Relaxed point defects in BiSbTe3 (R3m)

Each is one defect in a periodic cell, named by the atoms that it adds and removes. Nearby atoms may have rearranged, and its site needn't be the most stable one. Unless it was free, the lattice is the bulk crystal's, which may come from another functional.

One interstitial S atom (Bi10SSb10Te30, charge -2), relaxed in r2SCAN+rVV10:
51
Lattice="10.8446 -3.7567 0 -4.3378 2.5045 -10.417 0 15.0267 0" pbc="T T T"
Bi 6.489 -1.241 -10.388
Bi 0.004 2.493 -10.391
Bi 4.297 2.473 -10.354
Bi 2.143 13.768 -10.373
Bi 2.189 6.314 -10.26
Bi 0.019 10.014 -10.328
Te 6.483 8.697 -8.834
Te -2.199 8.755 -8.662
Te 4.315 12.513 -8.651
Te -2.204 16.255 -8.664
Te 6.502 1.247 -8.64
Te 2.117 1.26 -8.577
Te -0.029 5.037 -8.592
Te 4.368 4.984 -8.634
Te -0.059 12.586 -8.618
Te 2.211 8.866 -8.532
Te 6.52 3.75 -5.667
Te 3.935 7.223 -5.716
Te -1.731 10.936 -5.668
Te 2.228 11.25 -5.676
Te 0.02 14.945 -5.741
Te 4.368 0.11 -5.585
Te 2.134 3.662 -5.636
Te -2.169 3.775 -5.641
Te 0.047 7.412 -5.612
S 6.565 8.808 -5.576
Te 6.491 11.833 -5.603
Sb 6.485 6.513 -4.283
Sb 4.555 9.955 -4.278
Sb 8.5 9.864 -4.228
Sb -0.058 2.395 -4.025
Sb 8.659 2.572 -4
Sb 2.165 13.759 -4.005
Sb 4.326 2.589 -3.945
Sb 2.072 6.112 -3.869
Sb 0.217 9.909 -3.907
Sb 6.511 -1.006 -3.827
Te 8.684 5.042 -2.063
Te -0.01 12.53 -2.081
Te 4.343 12.532 -2.053
Te 8.634 -2.535 -2.023
Te 2.163 1.229 -2.044
Te -0.1 4.847 -2.027
Te 4.41 5.074 -1.975
Te 2.326 8.669 -1.968
Te 6.501 8.824 -1.961
Te 6.484 1.437 -1.865
Bi -0.003 7.474 -0.143
Bi 8.643 7.514 -0.061
Bi 2.164 11.276 -0.063
Bi 2.198 3.776 -0.001

One interstitial S atom (Bi10SSb10Te30), loosely relaxed in r2SCAN+rVV10:
51
Lattice="10.8446 -3.7567 0 -4.3378 2.5045 -10.417 0 15.0267 0" pbc="T T T"
Bi -2.145 13.836 -10.389
Bi 2.179 13.758 -10.367
Bi 6.537 -1.199 -10.323
Bi 0.028 2.53 -10.338
Bi 4.352 2.514 -10.307
Bi -2.111 6.305 -10.332
Bi 2.174 6.267 -10.345
Bi 6.535 6.269 -10.315
Te 2.073 8.857 -8.708
Te 6.485 8.881 -8.733
Te 2.168 1.242 -8.6
Te 6.518 1.304 -8.557
Te 0.02 5.037 -8.565
Te 4.339 5.044 -8.573
Te -2.119 8.81 -8.573
Te -0.018 12.546 -8.631
Te 4.329 12.53 -8.628
Te -2.156 16.317 -8.585
S 5.991 7.376 -5.99
Te 3.632 7.879 -5.913
Te 0.036 15.042 -5.65
Te 4.382 0.015 -5.648
Te -2.107 3.723 -5.647
Te 2.221 3.746 -5.63
Te 6.627 3.676 -5.608
Te 0.009 7.504 -5.604
Te 6.513 11.282 -5.629
Te 2.137 11.413 -5.6
Te -1.956 11.216 -5.545
Sb 6.533 -1.249 -3.985
Sb 0.036 2.5 -3.96
Sb 4.391 2.515 -3.959
Sb 4.238 10.151 -3.98
Sb 8.701 2.436 -3.936
Sb 2.103 6.213 -3.923
Sb 6.764 6.167 -3.932
Sb 0.118 10.016 -3.881
Sb 8.679 10.058 -3.945
Sb 2.182 13.883 -3.942
Te 6.489 8.787 -2.094
Te 8.701 -2.476 -2.004
Te 2.201 1.311 -1.966
Te 6.537 1.256 -1.989
Te 0.04 4.986 -1.974
Te 4.369 5.014 -2.016
Te 8.806 4.954 -1.952
Te 2.189 8.786 -1.994
Te 0.021 12.593 -1.995
Te 4.367 12.591 -2.023
Bi 8.655 7.571 -0.064
Bi 4.297 7.545 -0.031
